Relaxed structures from a DFT study of interstitial H in amorphous In-Ga-Zn oxide (In:Ga:Zn = 1:1:4)

They can include metastable forms and reference structures, such as a clean host or a free molecule. Learned potentials proposed many of the starting structures, and made any amorphous part.

A periodic cell (Ga12HIn12O84Zn48, charge -1), relaxed in r2SCAN:
157
Lattice="12.551 0 0 0 12.551 0 0 0 12.551" pbc="T T T"
O 7.002 9.27 0.089
O 0.634 8.769 0.186
O 0.735 4.482 0.283
O 10.579 6.138 0.511
O 8.694 11.954 0.55
In 7.036 5.946 0.634
In 0.339 6.639 0.61
O 10.359 2.852 0.733
Zn 1.88 10.135 0.714
O 5.623 11.939 0.693
Zn 3.791 0.033 0.812
Zn 4.007 5.68 0.801
O 0.118 11.404 0.837
O 5.569 2.364 0.929
Zn 2.142 3.296 0.869
Zn 9.313 1.259 1.094
O 2.749 1.574 1.486
O 8.016 4.337 1.489
O 9.992 9.715 1.451
Zn 1.122 0.409 1.564
Zn 9.979 4.581 1.604
Zn 9.964 7.741 1.635
Zn 11.983 9.755 1.73
O 5.408 6.449 1.869
O 2.731 11.305 1.941
Ga 6.97 2.947 2.038
O 3.26 4.359 2.016
H 1.674 6.659 2.049
O 8.127 7.267 1.952
Zn 6.949 8.87 2.094
Ga 9.136 11.146 2.192
O 11.847 7.775 2.263
O 7.813 1.343 2.423
Zn 6.468 12.388 2.423
In 4.2 2.516 2.744
O 10.049 0.017 2.897
O 7.499 10.702 2.974
Zn 2.383 5.633 3.157
O 4.916 0.525 3.301
O 0.863 0.571 3.521
O 5.941 3.436 3.487
O 10.217 5.108 3.51
Zn 8.493 6.228 3.631
O 5.785 8.474 3.615
Ga 5.453 6.625 3.708
O 12.546 10.514 3.723
In 2.018 11.161 3.848
Zn 11.684 12.368 3.859
In 11.632 6.822 4.062
Zn 8.886 0.895 4.282
O 9.71 7.556 4.388
O 3.114 2.929 4.471
O 0.923 5.861 4.498
O 3.788 6.182 4.505
Zn 4.468 9.364 4.538
O 6.912 5.983 4.641
O 2.629 9.284 4.637
Zn 1.875 1.593 4.825
Zn 9.784 3.857 4.974
Zn 7.156 10.57 4.964
Ga 4.732 0.165 5.069
O 8.448 2.511 5.18
Zn 6.511 2.82 5.21
Zn 2.101 7.556 5.347
O 2.91 12.398 5.328
O 11.657 3.242 5.371
Ga 12.183 9.915 5.449
O 5.261 10.94 5.388
Zn 3.824 4.399 5.481
O 10.357 10.137 5.457
O 10.896 0.431 5.567
O 12.539 8.121 5.576
O 8.184 12.1 5.599
Ga 9.323 8.659 5.746
O 5.694 1.287 6.111
In 0.439 4.6 6.065
O 7.573 9.056 6.128
Ga 11.817 1.715 6.415
O 5.546 4.145 6.509
Zn 7.138 5.362 6.45
Zn 9.843 11.661 6.55
O 1.086 1.446 6.669
O 9.039 4.628 6.731
O 2.286 4.166 6.82
O 0.44 10.923 6.787
Zn 7.244 0.525 6.997
Zn 1.916 12.167 7.052
O 2.121 7.285 7.301
O 9.802 7.931 7.329
Zn 4.726 10.664 7.299
O 5.031 8.758 7.447
O 11.981 5.761 7.515
Zn 9.976 6.066 7.534
Zn 0.167 7.665 7.496
Ga 6.794 8.236 7.624
Zn 9.284 3.019 7.874
O 11.142 2.294 8.028
O 7.161 6.483 8.045
Zn 2.033 2.607 8.089
O 6.138 11.839 8.099
Ga 4.864 3.873 8.216
Zn 2.266 5.588 8.202
O 3.347 11.713 8.307
O 8.357 1.308 8.396
O 10.213 11.065 8.383
O 3.904 2.329 8.468
Zn 3.735 7.826 8.525
Zn 12.242 10.813 8.578
O 4.115 5.54 8.72
O 11.993 8.818 8.841
Zn 4.731 0.621 8.881
In 9.827 9.021 9.064
O 7.535 9.13 9.15
O 1.264 4.53 9.439
O 1.137 1.571 9.517
Ga 6.725 10.806 9.485
Zn 9.413 12.534 9.491
Zn 8.092 5.566 9.577
O 10.033 6.304 9.559
Ga 11.877 1.881 9.669
O 8.788 3.775 9.669
O 6.03 3.904 9.673
In 11.87 5.264 9.693
Zn 7.375 2.357 9.814
O 2.505 8.748 9.802
Zn 5.307 5.759 10.268
In 3.028 10.813 10.271
O 0.694 10.919 10.292
O 5.118 7.649 10.361
O 10.999 0.491 10.483
O 5.775 1.248 10.479
O 5.212 10.687 10.46
O 8.049 11.527 10.539
In 0.515 8.728 10.637
O 11.426 3.405 10.657
Zn 6.869 8.216 10.938
O 12.516 6.732 11.032
Ga 2.052 1.497 11.126
O 9.885 8.921 11.116
Zn 1.988 4.88 11.165
O 7.856 6.545 11.327
O 3.076 0.034 11.445
Zn 9.57 3.119 11.357
Zn 9.906 6.965 11.441
Zn 3.485 7.944 11.399
In 5.11 2.987 11.541
O 2.984 3.087 11.499
Zn 12.278 12.086 11.627
O 8.126 1.949 11.781
In 6.997 0.235 11.932
O 5.402 5.013 12.082
O 2.69 6.379 12.13
Zn 8.847 10.188 12.125
O 3.444 9.706 12.216
O 0.588 1.369 12.306
Zn 5.299 10.193 12.372
Zn 12.103 3.01 12.527

A periodic cell (Ga12HIn12O84Zn48, charge -1), relaxed in HSE06:
157
Lattice="12.551 0 0 0 12.551 0 0 0 12.551" pbc="T T T"
O 6.981 9.26 0.086
O 0.623 8.765 0.182
O 0.731 4.485 0.289
O 10.576 6.152 0.503
O 8.682 11.949 0.549
In 7.036 5.937 0.64
In 0.318 6.641 0.61
O 10.36 2.864 0.73
Zn 1.876 10.141 0.698
O 5.625 11.949 0.674
Zn 3.788 0.033 0.806
Zn 4.015 5.668 0.808
O 0.124 11.401 0.832
O 5.567 2.37 0.921
Zn 2.147 3.301 0.865
Zn 9.296 1.271 1.069
O 2.756 1.578 1.482
O 8.011 4.325 1.463
O 9.978 9.72 1.452
Zn 1.128 0.41 1.562
Zn 9.973 4.588 1.611
Zn 9.96 7.744 1.626
Zn 11.967 9.757 1.711
O 5.421 6.438 1.869
O 2.725 11.305 1.94
Ga 6.964 2.946 2.029
O 3.255 4.356 2.022
H 1.643 6.65 2.033
O 8.128 7.261 1.956
Zn 6.946 8.861 2.097
Ga 9.127 11.155 2.188
O 11.835 7.778 2.266
O 7.809 1.343 2.406
Zn 6.465 12.391 2.406
In 4.2 2.515 2.738
O 10.043 0.009 2.904
O 7.499 10.705 2.975
Zn 2.365 5.622 3.162
O 4.917 0.528 3.291
O 0.861 0.572 3.512
O 5.936 3.428 3.472
O 10.216 5.12 3.511
Zn 8.493 6.248 3.648
O 5.761 8.465 3.598
Ga 5.447 6.619 3.705
O 12.549 10.522 3.741
In 2.011 11.161 3.834
Zn 11.683 12.373 3.861
In 11.63 6.832 4.056
Zn 8.878 0.897 4.275
O 9.724 7.538 4.439
O 3.127 2.915 4.466
O 0.899 5.862 4.497
O 3.783 6.174 4.496
Zn 4.473 9.379 4.533
O 6.903 5.986 4.642
O 2.631 9.293 4.617
Zn 1.88 1.585 4.817
Zn 9.797 3.865 4.983
Zn 7.169 10.578 4.973
Ga 4.732 0.163 5.052
O 8.451 2.525 5.147
Zn 6.514 2.817 5.194
O 2.913 12.382 5.309
O 11.672 3.252 5.39
Zn 2.096 7.578 5.356
O 5.267 10.945 5.385
Zn 3.827 4.39 5.479
Ga 12.193 9.914 5.457
O 10.371 10.122 5.488
O 10.926 0.432 5.579
O 12.54 8.121 5.58
O 8.197 12.104 5.607
Ga 9.334 8.654 5.778
O 5.703 1.278 6.084
In 0.432 4.624 6.071
O 7.58 9.052 6.127
Ga 11.833 1.723 6.42
O 5.55 4.138 6.514
Zn 7.138 5.365 6.453
Zn 9.862 11.667 6.546
O 1.097 1.435 6.663
O 9.046 4.629 6.742
O 2.267 4.163 6.81
O 0.451 10.904 6.802
Zn 7.24 0.523 6.996
Zn 1.925 12.151 7.034
O 2.125 7.284 7.305
Zn 4.736 10.671 7.3
O 9.777 7.936 7.372
O 11.989 5.766 7.524
Zn 0.172 7.67 7.503
O 5.042 8.767 7.453
Zn 9.985 6.069 7.554
Ga 6.802 8.24 7.626
Zn 9.296 3.022 7.894
O 11.15 2.284 8.031
O 7.166 6.49 8.045
Zn 2.049 2.59 8.072
O 6.136 11.846 8.106
Ga 4.874 3.871 8.22
Zn 2.278 5.577 8.194
O 3.344 11.707 8.31
O 8.355 1.309 8.396
O 10.216 11.071 8.392
O 3.917 2.326 8.455
Zn 3.744 7.833 8.524
Zn 12.245 10.798 8.587
O 4.119 5.529 8.717
Zn 4.723 0.616 8.902
O 11.987 8.809 8.865
O 7.529 9.143 9.147
In 9.825 9.054 9.072
O 1.265 4.552 9.448
O 1.142 1.59 9.523
Ga 6.719 10.81 9.485
Zn 9.414 12.541 9.501
Zn 8.087 5.556 9.58
O 10.043 6.253 9.577
Ga 11.884 1.887 9.671
O 8.774 3.764 9.68
O 6.022 3.897 9.682
In 11.886 5.267 9.705
Zn 7.371 2.351 9.817
O 2.506 8.756 9.802
Zn 5.276 5.753 10.285
In 3.023 10.813 10.267
O 0.703 10.904 10.297
O 5.114 7.646 10.354
O 5.202 10.691 10.447
O 11.014 0.493 10.477
O 5.773 1.256 10.497
O 8.037 11.533 10.538
O 11.427 3.409 10.649
In 0.533 8.718 10.639
Zn 6.866 8.207 10.928
O 12.544 6.729 11.034
Ga 2.054 1.506 11.127
O 9.842 8.912 11.107
Zn 1.977 4.893 11.178
O 7.837 6.533 11.332
O 3.065 0.033 11.433
Zn 9.569 3.131 11.36
Zn 9.879 6.957 11.429
Zn 3.488 7.954 11.398
In 5.105 2.989 11.546
O 2.99 3.088 11.5
Zn 12.296 12.088 11.62
O 8.151 1.918 11.78
In 6.997 0.237 11.926
O 5.41 5.002 12.087
O 2.722 6.379 12.125
Zn 8.818 10.179 12.135
O 3.438 9.718 12.205
O 0.596 1.379 12.307
Zn 5.295 10.207 12.357
Zn 12.1 3.015 12.517

A periodic cell (Ga12HIn12O84Zn48, charge -1), relaxed in r2SCAN:
157
Lattice="12.551 0 0 0 12.551 0 0 0 12.551" pbc="T T T"
O 6.948 9.248 0.044
O 0.56 8.787 0.205
O 0.663 4.519 0.372
O 10.481 6.176 0.472
In 0.159 6.639 0.531
O 8.673 11.883 0.528
In 6.956 5.953 0.578
O 10.314 2.832 0.702
Zn 1.832 10.169 0.691
O 5.582 11.918 0.682
Zn 3.754 0.028 0.79
Zn 3.946 5.748 0.848
O 0.103 11.422 0.818
O 5.527 2.34 0.894
Zn 2.077 3.261 0.86
Zn 9.283 1.212 1.031
O 7.937 4.27 1.251
O 2.723 1.566 1.51
Zn 9.874 4.567 1.536
O 10.039 9.663 1.495
Zn 1.091 0.408 1.574
Zn 9.952 7.721 1.754
Zn 11.997 9.73 1.755
O 5.381 6.412 1.902
O 8.065 7.239 1.883
O 2.71 11.308 1.936
Ga 6.954 2.923 1.973
O 3.225 4.346 1.954
Zn 6.923 8.846 2.07
Ga 9.142 11.098 2.173
O 11.963 7.613 2.288
O 7.795 1.322 2.368
Zn 6.462 12.365 2.397
In 4.206 2.497 2.715
O 7.486 10.678 2.943
O 10.035 12.537 2.877
O 4.913 0.532 3.282
O 5.942 3.426 3.44
O 10.045 5.067 3.397
O 0.848 0.579 3.531
Zn 2.476 5.003 3.53
Zn 8.449 6.243 3.597
O 5.774 8.449 3.607
Ga 5.449 6.597 3.741
O 12.547 10.5 3.694
In 2.018 11.174 3.852
Zn 11.668 12.354 3.858
In 11.584 6.753 4.119
O 9.667 7.72 4.118
Zn 8.895 0.889 4.256
O 3 3.117 4.384
O 1.059 5.879 4.418
Zn 4.462 9.346 4.522
O 3.844 6.123 4.595
O 2.626 9.292 4.632
O 6.921 5.972 4.665
Zn 1.858 1.651 4.812
Zn 7.147 10.567 4.933
Ga 4.744 0.152 5.05
Zn 9.808 3.876 4.956
O 8.465 2.515 5.13
Zn 6.544 2.82 5.165
O 11.688 3.208 5.316
Zn 2.135 7.504 5.286
O 2.913 12.461 5.3
Ga 12.197 9.893 5.432
O 5.249 10.933 5.365
O 10.372 10.121 5.457
O 10.886 0.418 5.564
H 11.129 5.726 5.565
O 0.03 8.115 5.57
Ga 9.309 8.641 5.632
O 8.168 12.098 5.574
Zn 3.843 4.399 5.679
In 0.316 4.721 6.034
O 5.698 1.298 6.065
O 7.563 9.044 6.073
Ga 11.816 1.717 6.389
O 5.584 4.082 6.543
Zn 7.161 5.337 6.466
Zn 9.825 11.643 6.531
O 1.086 1.44 6.65
O 2.17 4.179 6.813
O 9.037 4.606 6.76
O 0.438 10.928 6.766
Zn 7.234 0.526 6.977
Zn 1.905 12.181 7.027
O 9.738 7.875 7.22
O 2.174 7.279 7.284
Zn 4.7 10.665 7.275
Zn 10.115 6.037 7.445
O 5.015 8.768 7.428
Zn 0.254 7.713 7.5
Ga 6.778 8.226 7.562
O 12.1 5.801 7.693
Zn 9.27 3.008 7.886
O 11.138 2.309 8.005
O 7.079 6.477 8.04
Zn 1.991 2.626 8.073
O 6.108 11.848 8.075
Ga 4.873 3.816 8.247
Zn 2.227 5.582 8.231
O 3.319 11.7 8.29
O 8.337 1.302 8.39
O 3.867 2.298 8.442
O 10.164 11.042 8.367
Zn 3.7 7.864 8.519
Zn 12.188 10.831 8.541
O 4.099 5.468 8.683
O 11.958 8.837 8.799
Zn 4.697 0.599 8.894
In 9.798 8.945 8.986
O 7.493 9.113 9.11
Ga 6.689 10.791 9.445
O 1.103 1.59 9.503
O 1.288 4.563 9.549
Zn 8.109 5.582 9.503
O 9.998 6.356 9.525
Zn 9.385 12.511 9.484
Ga 11.842 1.897 9.655
O 8.765 3.778 9.682
O 6.017 3.876 9.709
In 11.851 5.273 9.74
Zn 7.363 2.333 9.823
O 2.42 8.751 9.808
Zn 5.289 5.764 10.213
O 4.979 7.644 10.341
In 2.98 10.812 10.252
O 0.643 10.947 10.271
O 5.176 10.675 10.431
O 10.974 0.498 10.463
O 5.73 1.247 10.482
O 8.001 11.511 10.512
In 0.418 8.79 10.638
O 11.399 3.413 10.663
Zn 6.756 8.221 10.872
O 12.486 6.781 10.999
Ga 2.017 1.514 11.105
O 9.865 8.94 11.059
Zn 1.97 4.94 11.26
O 7.748 6.555 11.255
O 3.037 0.045 11.425
Zn 9.518 3.141 11.371
Zn 9.767 7.001 11.423
Zn 3.363 7.936 11.411
In 5.06 3.008 11.533
O 2.935 3.101 11.525
Zn 12.24 12.11 11.621
O 8.145 1.856 11.741
In 6.946 0.202 11.91
O 5.265 5.063 12.054
Zn 8.79 10.171 12.053
O 3.388 9.72 12.199
O 0.573 1.405 12.314
O 2.514 6.469 12.325
Zn 5.251 10.179 12.349
Zn 12.062 3.023 12.531

A periodic cell (Ga12HIn12O84Zn48, charge -1), relaxed in HSE06:
157
Lattice="12.551 0 0 0 12.551 0 0 0 12.551" pbc="T T T"
O 6.927 9.242 0.038
O 0.553 8.788 0.207
O 0.66 4.533 0.383
O 10.473 6.187 0.472
In 0.141 6.644 0.532
O 8.667 11.879 0.526
In 6.956 5.947 0.585
O 10.315 2.844 0.697
Zn 1.831 10.177 0.677
O 5.586 11.933 0.662
Zn 3.752 0.03 0.783
O 0.11 11.427 0.81
O 5.523 2.353 0.892
Zn 2.08 3.265 0.858
Zn 3.95 5.738 0.857
Zn 9.274 1.223 1.023
O 7.929 4.27 1.252
O 2.73 1.569 1.507
Zn 9.866 4.574 1.541
O 10.032 9.665 1.51
Zn 1.097 0.413 1.568
Zn 11.985 9.737 1.735
Zn 9.95 7.721 1.762
O 5.393 6.401 1.902
O 8.063 7.236 1.887
O 2.708 11.307 1.935
Ga 6.947 2.924 1.97
O 3.217 4.343 1.959
Zn 6.918 8.838 2.073
Ga 9.133 11.104 2.168
O 11.964 7.596 2.29
O 7.79 1.325 2.354
Zn 6.458 12.37 2.382
In 4.204 2.5 2.709
O 7.484 10.682 2.942
O 10.028 12.533 2.879
O 4.913 0.537 3.272
O 5.935 3.414 3.433
O 10.044 5.072 3.4
O 0.846 0.575 3.519
Zn 2.484 5 3.545
Zn 8.45 6.251 3.605
O 5.75 8.44 3.593
Ga 5.45 6.59 3.738
O 12.549 10.503 3.702
In 2.01 11.168 3.834
Zn 11.666 12.356 3.855
In 11.587 6.75 4.118
O 9.678 7.712 4.143
Zn 8.895 0.885 4.258
O 3.006 3.107 4.382
O 1.056 5.879 4.423
Zn 4.462 9.354 4.522
O 3.853 6.107 4.593
O 2.623 9.296 4.612
O 6.918 5.974 4.667
Zn 1.86 1.639 4.798
Zn 7.157 10.568 4.94
Ga 4.743 0.146 5.031
Zn 9.821 3.879 4.963
O 8.472 2.521 5.109
Zn 6.55 2.81 5.154
O 11.707 3.213 5.332
Zn 2.118 7.516 5.291
O 2.914 12.441 5.276
Ga 12.202 9.888 5.431
O 5.253 10.935 5.361
O 10.381 10.107 5.477
O 10.909 0.416 5.569
H 11.138 5.723 5.559
O 0.025 8.113 5.572
O 8.179 12.096 5.584
Zn 3.853 4.388 5.679
Ga 9.32 8.631 5.652
O 5.704 1.284 6.041
In 0.317 4.734 6.036
O 7.571 9.035 6.071
Ga 11.828 1.719 6.391
Zn 7.161 5.338 6.47
Zn 9.842 11.642 6.525
O 1.094 1.419 6.64
O 5.59 4.069 6.553
O 2.159 4.17 6.809
O 9.042 4.606 6.767
O 0.443 10.907 6.772
Zn 7.227 0.522 6.976
Zn 1.913 12.153 7.003
O 2.171 7.278 7.29
O 9.732 7.883 7.251
Zn 4.71 10.671 7.277
O 5.023 8.775 7.433
Zn 10.11 6.04 7.467
Zn 0.245 7.706 7.504
Ga 6.783 8.23 7.564
O 12.099 5.795 7.694
Zn 9.278 3.008 7.899
O 11.141 2.292 8.003
Zn 2.015 2.591 8.039
O 7.089 6.485 8.039
O 6.107 11.851 8.082
Zn 2.238 5.567 8.223
Ga 4.882 3.81 8.254
O 3.314 11.691 8.292
O 8.331 1.301 8.391
O 3.883 2.289 8.43
O 10.168 11.045 8.373
Zn 3.699 7.876 8.515
Zn 12.192 10.812 8.544
O 4.104 5.453 8.681
O 11.955 8.827 8.82
Zn 4.693 0.589 8.917
In 9.798 8.973 8.99
O 7.487 9.125 9.107
Ga 6.685 10.794 9.447
O 1.108 1.619 9.505
Zn 8.109 5.576 9.511
O 10.005 6.317 9.54
Zn 9.389 12.518 9.49
O 1.287 4.612 9.572
Ga 11.85 1.91 9.653
O 8.751 3.767 9.685
O 6.007 3.866 9.722
In 11.865 5.289 9.747
Zn 7.359 2.328 9.826
O 2.418 8.76 9.812
Zn 5.264 5.759 10.224
In 2.974 10.814 10.249
O 4.972 7.641 10.339
O 0.648 10.934 10.274
O 5.165 10.682 10.415
O 10.987 0.509 10.457
O 5.727 1.255 10.501
O 7.989 11.52 10.511
O 11.401 3.425 10.649
In 0.434 8.785 10.642
Zn 6.753 8.208 10.864
O 12.468 6.798 11.013
O 9.822 8.937 11.046
Ga 2.019 1.529 11.104
Zn 1.968 4.955 11.282
O 7.734 6.545 11.263
O 3.021 0.047 11.411
Zn 9.521 3.141 11.366
Zn 9.76 7 11.415
Zn 3.365 7.947 11.414
In 5.058 3.013 11.541
O 2.943 3.107 11.527
Zn 12.257 12.117 11.611
O 8.159 1.841 11.742
In 6.951 0.21 11.906
O 5.268 5.059 12.059
Zn 8.755 10.167 12.053
O 3.384 9.735 12.186
O 0.582 1.428 12.315
O 2.525 6.483 12.337
Zn 5.248 10.198 12.332
Zn 12.058 3.042 12.517
